Relaxed structures: Fm-3m Al(111) on Pmmn Cu3Al(001)

13 cells of Al(111) on 4 of Cu3Al(001), with [13-4] along [210]; the film is strained by +0.5% and −4.9% in the plane and +2.0% along its normal. The learned potential PET-MAD placed the film on the substrate, for up to three pairs of terminations. DFT then relaxed up to 6 Å on each side of the interface, with the rest of the substrate held and the rest of the film rigid, and the same atoms of each slab alone.

The interface (Al102Cu72), relaxed in r2SCAN+rVV10:
174
Lattice="8.3503 5.0961 0 -8.3503 5.0961 0 0 0 38.4" pbc="T T F"
Cu -6.265 3.83 6.511
Cu -2.09 3.83 6.511
Cu 2.086 3.83 6.511
Cu 6.261 3.83 6.511
Cu -6.264 6.36 6.511
Cu -2.089 6.36 6.511
Cu 2.086 6.36 6.511
Cu 6.261 6.36 6.511
Al -4.176 2.549 7.033
Al -0.001 2.549 7.033
Al 4.174 2.549 7.033
Al -0.001 7.645 7.033
Cu -4.175 5.094 7.112
Cu 0 5.094 7.112
Cu 4.175 5.094 7.112
Cu 0 10.19 7.112
Cu -2.087 2.547 8.669
Cu 2.088 2.547 8.669
Al -6.261 5.096 8.654
Al -2.086 5.096 8.654
Al 2.089 5.096 8.654
Al 6.265 5.096 8.654
Cu -2.088 7.643 8.669
Cu 2.088 7.643 8.669
Cu 0 1.281 9.359
Cu -4.176 3.815 9.36
Cu -0.001 3.815 9.36
Cu 4.175 3.815 9.36
Cu -4.175 6.377 9.359
Cu 0 6.377 9.359
Cu 4.175 6.377 9.359
Cu -0.001 8.911 9.36
Cu -2.087 1.276 10.84
Cu 2.088 1.276 10.84
Cu -2.088 3.819 10.838
Cu 2.088 3.819 10.838
Cu -2.088 6.372 10.84
Cu 2.088 6.372 10.84
Cu -2.088 8.915 10.838
Cu 2.088 8.915 10.838
Cu 0 0 11.568
Al -4.175 2.548 11.581
Al 0 2.548 11.581
Al 4.175 2.548 11.581
Cu -4.175 5.096 11.568
Cu 0 5.096 11.568
Cu 4.175 5.096 11.568
Al 0 7.644 11.581
Cu -2.088 2.548 13.047
Cu 2.088 2.548 13.047
Al -6.263 5.096 13.034
Al -2.088 5.096 13.034
Al 2.088 5.096 13.034
Al 6.263 5.096 13.034
Cu -2.088 7.644 13.047
Cu 2.088 7.644 13.047
Cu 0.012 1.257 13.795
Cu -4.19 3.84 13.798
Cu 0.012 3.827 13.791
Cu 4.175 3.828 13.813
Cu -4.174 6.374 13.818
Cu -0.001 6.366 13.817
Cu 4.165 6.369 13.794
Cu 0.001 8.915 13.822
Cu -2.09 3.844 15.213
Cu 6.262 6.356 15.216
Cu 2.099 3.815 15.275
Cu -6.248 6.371 15.293
Cu -2.086 6.393 15.279
Cu 2.074 6.391 15.276
Cu -2.087 8.898 15.273
Cu 2.074 8.922 15.303
Al 0.034 2.53 15.979
Al -4.215 2.572 15.989
Cu -4.174 5.116 16.022
Cu 0.013 5.071 16.012
Cu 4.159 5.127 16.013
Cu -0.001 10.183 16.021
Al 4.186 2.571 16.056
Al -0.005 7.63 16.065
Cu -2.086 2.559 17.301
Al 6.2 5.098 17.445
Al -2.023 5.092 17.468
Al 2.096 5.117 17.472
Cu 2.098 2.52 17.615
Al -6.277 5.107 17.579
Cu -2.095 7.636 17.671
Cu 2.082 7.699 17.688
Cu -0.147 1.216 18.232
Cu -4.051 3.905 18.224
Cu 0.023 3.696 18.26
Cu 4.151 3.929 18.267
Cu 0.03 6.271 18.256
Cu -4.122 6.399 18.282
Cu 4.193 6.51 18.265
Cu -0.087 8.904 18.275
Al -2.107 2.556 19.691
Al 2.288 3.72 19.97
Al 1.793 6.456 20.034
Al 6.978 4.945 20.205
Al -2.866 5.239 20.233
Al -5.452 6.081 20.302
Al -0.845 7.342 20.254
Al -3.396 7.936 20.3
Al 1.199 9.201 20.307
Al -4.666 3.135 20.426
Al -0.277 4.668 20.436
Al 0.409 1.931 20.47
Al 4.366 5.5 20.451
Al 1.348 4.886 22.639
Al 0.693 7.595 22.647
Al 0.038 0.151 22.69
Al 1.961 2.156 22.725
Al -3.173 3.676 22.685
Al 3.894 4.045 22.718
Al -5.746 4.476 22.726
Al -1.259 5.663 22.738
Al 5.845 6.045 22.704
Al -3.839 6.412 22.685
Al 3.256 6.796 22.733
Al -1.882 8.376 22.689
Al -0.622 2.926 22.751
Al -1.011 1.325 25.076
Al 3.485 2.501 25.076
Al 0.916 3.285 25.076
Al -1.653 4.069 25.076
Al 5.412 4.461 25.076
Al -4.222 4.853 25.076
Al 2.843 5.245 25.076
Al -6.792 5.637 25.076
Al 0.274 6.029 25.076
Al -2.296 6.813 25.076
Al 4.77 7.205 25.076
Al 2.201 7.989 25.076
Al -0.368 8.773 25.076
Al 0.488 1.717 27.418
Al -2.081 2.501 27.418
Al -4.651 3.285 27.418
Al 2.415 3.677 27.418
Al -0.154 4.461 27.418
Al 6.911 4.853 27.418
Al -2.724 5.245 27.418
Al 4.342 5.637 27.418
Al -5.293 6.029 27.418
Al 1.773 6.421 27.418
Al -0.797 7.205 27.418
Al -3.366 7.989 27.418
Al 1.13 9.165 27.418
Al 0.087 0.167 29.757
Al 2.014 2.127 29.757
Al -0.556 2.91 29.757
Al -3.125 3.695 29.757
Al 3.941 4.087 29.757
Al -5.694 4.479 29.757
Al 1.371 4.871 29.757
Al -1.198 5.655 29.757
Al 5.868 6.047 29.757
Al -3.767 6.439 29.757
Al 3.298 6.831 29.757
Al 0.729 7.615 29.757
Al -1.84 8.399 29.757
Al -0.97 1.353 32.121
Al 3.526 2.53 32.121
Al 0.957 3.313 32.121
Al -1.613 4.098 32.121
Al 5.453 4.489 32.121
Al -4.182 4.881 32.121
Al 2.884 5.274 32.121
Al -6.751 5.665 32.121
Al 0.314 6.058 32.121
Al -2.255 6.841 32.121
Al 4.811 7.234 32.121
Al 2.241 8.018 32.121
Al -0.328 8.802 32.121

The strained slab of Fm-3m Al(111) alone (Al78), relaxed in r2SCAN+rVV10:
78
Lattice="8.3503 5.0961 0 -8.3503 5.0961 0 0 0 25.6" pbc="T T F"
Al 0.447 1.76 6.886
Al -2.122 2.544 6.886
Al -4.691 3.328 6.886
Al 2.374 3.72 6.886
Al -0.195 4.504 6.886
Al 6.871 4.896 6.886
Al -2.764 5.288 6.886
Al 4.301 5.68 6.886
Al -5.334 6.072 6.886
Al 1.732 6.464 6.886
Al -0.838 7.248 6.886
Al -3.407 8.032 6.886
Al 1.09 9.208 6.886
Al 0.032 0.202 9.285
Al 1.959 2.162 9.285
Al -0.61 2.946 9.286
Al -3.179 3.73 9.285
Al 3.886 4.122 9.286
Al -5.749 4.514 9.285
Al 1.317 4.906 9.286
Al -1.252 5.69 9.286
Al 5.813 6.082 9.286
Al -3.822 6.474 9.286
Al 3.244 6.866 9.286
Al 0.675 7.65 9.285
Al -1.895 8.434 9.286
Al -1.011 1.394 11.624
Al 3.485 2.57 11.624
Al 0.916 3.354 11.624
Al -1.653 4.138 11.624
Al 5.412 4.53 11.624
Al -4.223 4.922 11.624
Al 2.843 5.314 11.624
Al -6.792 5.706 11.624
Al 0.274 6.098 11.624
Al -2.296 6.882 11.624
Al 4.77 7.274 11.624
Al 2.2 8.058 11.624
Al -0.369 8.842 11.624
Al 0.488 1.786 13.966
Al -2.082 2.57 13.966
Al -4.651 3.354 13.966
Al 2.415 3.746 13.966
Al -0.155 4.53 13.966
Al 6.911 4.922 13.966
Al -2.724 5.314 13.966
Al 4.342 5.706 13.966
Al -5.293 6.098 13.966
Al 1.772 6.49 13.966
Al -0.797 7.274 13.966
Al -3.366 8.058 13.966
Al 1.13 9.234 13.966
Al 0.086 0.235 16.305
Al 2.013 2.195 16.305
Al -0.556 2.979 16.305
Al -3.125 3.763 16.305
Al 3.94 4.155 16.305
Al -5.694 4.547 16.305
Al 1.371 4.939 16.305
Al -1.198 5.723 16.305
Al 5.867 6.115 16.305
Al -3.767 6.507 16.305
Al 3.298 6.899 16.305
Al 0.729 7.683 16.305
Al -1.841 8.467 16.305
Al -0.971 1.422 18.67
Al -3.54 2.206 18.67
Al 3.526 2.598 18.67
Al 0.956 3.382 18.67
Al -1.613 4.166 18.67
Al 5.453 4.558 18.67
Al -4.182 4.95 18.67
Al 2.883 5.342 18.67
Al -6.752 5.734 18.67
Al 0.314 6.126 18.67
Al -2.255 6.91 18.67
Al 2.241 8.086 18.67
Al -0.328 8.87 18.67

The interface (Al102Cu72), relaxed in r2SCAN+rVV10:
174
Lattice="8.3503 5.0961 0 -8.3503 5.0961 0 0 0 40.32" pbc="T T F"
Al -6.263 5.094 7.431
Al -2.088 5.094 7.431
Al 2.087 5.094 7.431
Al 6.262 5.094 7.431
Cu -2.086 2.546 7.477
Cu 2.089 2.546 7.477
Cu -2.086 7.641 7.477
Cu 2.089 7.641 7.477
Cu 0 1.275 8.077
Cu -4.174 3.814 8.078
Cu 0.001 3.814 8.078
Cu 4.176 3.814 8.078
Cu -4.175 6.371 8.077
Cu 0 6.371 8.077
Cu 4.176 6.371 8.077
Cu 0.001 8.91 8.078
Cu 2.086 1.273 9.623
Cu -2.087 3.821 9.623
Cu 2.088 3.821 9.623
Cu -2.089 6.369 9.623
Cu 2.086 6.369 9.623
Cu 6.261 6.369 9.623
Cu -2.087 8.917 9.623
Cu 2.088 8.917 9.623
Al -4.176 2.548 10.332
Al -0.001 2.548 10.332
Al 4.175 2.548 10.332
Cu -4.176 5.095 10.309
Cu 0 5.095 10.309
Cu 4.175 5.095 10.309
Al 0 7.644 10.332
Cu 0 10.191 10.309
Cu -2.087 2.546 11.814
Cu 2.088 2.546 11.814
Al -6.263 5.096 11.817
Al -2.088 5.096 11.817
Al 2.087 5.096 11.817
Al 6.263 5.096 11.817
Cu -2.087 7.643 11.814
Cu 2.088 7.643 11.814
Cu 0 1.27 12.548
Cu -4.175 3.826 12.548
Cu 0 3.826 12.548
Cu 4.175 3.826 12.548
Cu -4.175 6.366 12.548
Cu 0 6.366 12.548
Cu 4.175 6.366 12.548
Cu 0 8.922 12.548
Cu -2.088 1.278 13.998
Cu 2.088 1.278 13.998
Cu -2.088 3.818 13.998
Cu 2.088 3.818 13.998
Cu -2.088 6.374 13.998
Cu 2.088 6.374 13.998
Cu -2.088 8.914 13.998
Cu 2.088 8.914 13.998
Cu -4.166 5.095 14.735
Cu -0.001 5.104 14.749
Cu 8.336 5.101 14.739
Al -4.165 2.542 14.75
Al 0.002 2.551 14.766
Cu 4.18 5.089 14.752
Al -4.174 7.64 14.775
Al -0.012 7.648 14.763
Al -6.268 5.11 16.185
Al -2.08 5.109 16.238
Al 2.091 5.093 16.236
Cu 2.087 7.632 16.202
Cu -2.074 2.545 16.283
Cu 2.089 2.556 16.277
Al 6.256 5.099 16.27
Cu -2.1 7.652 16.297
Cu -4.154 3.825 16.941
Cu -0.006 1.261 16.967
Cu 4.172 3.837 16.986
Cu 0.014 3.871 16.961
Cu -4.174 6.322 16.972
Cu 4.187 6.349 16.958
Cu -0.004 6.383 16.989
Cu -0.03 8.954 16.962
Cu -6.244 3.811 18.306
Cu 2.072 6.388 18.443
Cu -2.081 3.834 18.481
Cu -6.241 6.342 18.487
Cu -2.084 6.386 18.549
Cu 2.069 3.839 18.566
Cu 6.253 3.863 18.626
Cu 6.267 6.358 18.62
Al 0.016 2.605 19.038
Al -4.203 7.578 19.059
Al 4.155 7.597 19.072
Al 0.015 7.74 19.113
Cu -4.174 4.991 19.246
Cu 4.078 5.066 19.195
Cu -8.238 5.151 19.2
Cu 0.028 5.189 19.236
Al -6.283 3.891 20.735
Al -1.936 4.992 20.795
Al 2.667 6.229 21.003
Al -2.381 7.748 21.013
Al 1.367 1.474 21.1
Al 5.332 5.438 21.206
Al -1.285 2.271 21.315
Al 3.323 3.556 21.328
Al 0.73 4.141 21.361
Al -4.43 5.935 21.479
Al -0.509 9.576 21.451
Al -3.804 3.183 21.581
Al 0.106 6.795 21.56
Al 0.347 2.608 23.707
Al 4.88 3.806 23.658
Al 2.295 4.597 23.727
Al -7.332 4.992 23.689
Al 6.777 5.777 23.736
Al -2.805 6.18 23.651
Al 4.21 6.53 23.712
Al 1.679 7.35 23.724
Al 2.929 1.871 23.779
Al -2.203 3.443 23.777
Al -4.788 4.234 23.812
Al -0.282 5.336 23.795
Al -0.912 8.118 23.79
Al -0.041 1.059 26.111
Al -2.61 1.843 26.111
Al 1.886 3.019 26.111
Al -0.684 3.804 26.111
Al 6.382 4.196 26.111
Al -3.253 4.588 26.111
Al 3.813 4.979 26.111
Al -5.822 5.372 26.111
Al 1.243 5.763 26.111
Al -1.326 6.548 26.111
Al -3.895 7.332 26.111
Al 3.17 7.724 26.111
Al 0.601 8.508 26.111
Al 1.458 1.451 28.453
Al -1.112 2.236 28.453
Al -3.681 3.02 28.453
Al 3.385 3.412 28.453
Al 0.815 4.196 28.453
Al -1.754 4.979 28.453
Al 5.311 5.372 28.453
Al -4.323 5.763 28.453
Al 2.742 6.155 28.453
Al 0.173 6.94 28.453
Al -2.396 7.724 28.453
Al 2.1 8.9 28.453
Al -0.47 9.684 28.453
Al 2.983 1.861 30.792
Al 0.414 2.645 30.792
Al -2.155 3.429 30.792
Al 4.91 3.821 30.792
Al -4.725 4.213 30.792
Al 2.341 4.605 30.792
Al -7.294 4.997 30.792
Al -0.228 5.389 30.792
Al 6.837 5.781 30.792
Al -2.798 6.173 30.792
Al 4.268 6.565 30.792
Al 1.699 7.349 30.792
Al -0.871 8.133 30.792
Al -0.001 1.088 33.156
Al -2.57 1.872 33.156
Al 1.926 3.048 33.156
Al -0.643 3.832 33.156
Al 6.423 4.224 33.156
Al -3.212 4.616 33.156
Al 3.853 5.008 33.156
Al -5.782 5.4 33.156
Al 1.284 5.792 33.156
Al -1.285 6.576 33.156
Al -3.855 7.36 33.156
Al 3.211 7.752 33.156
Al 0.642 8.536 33.156
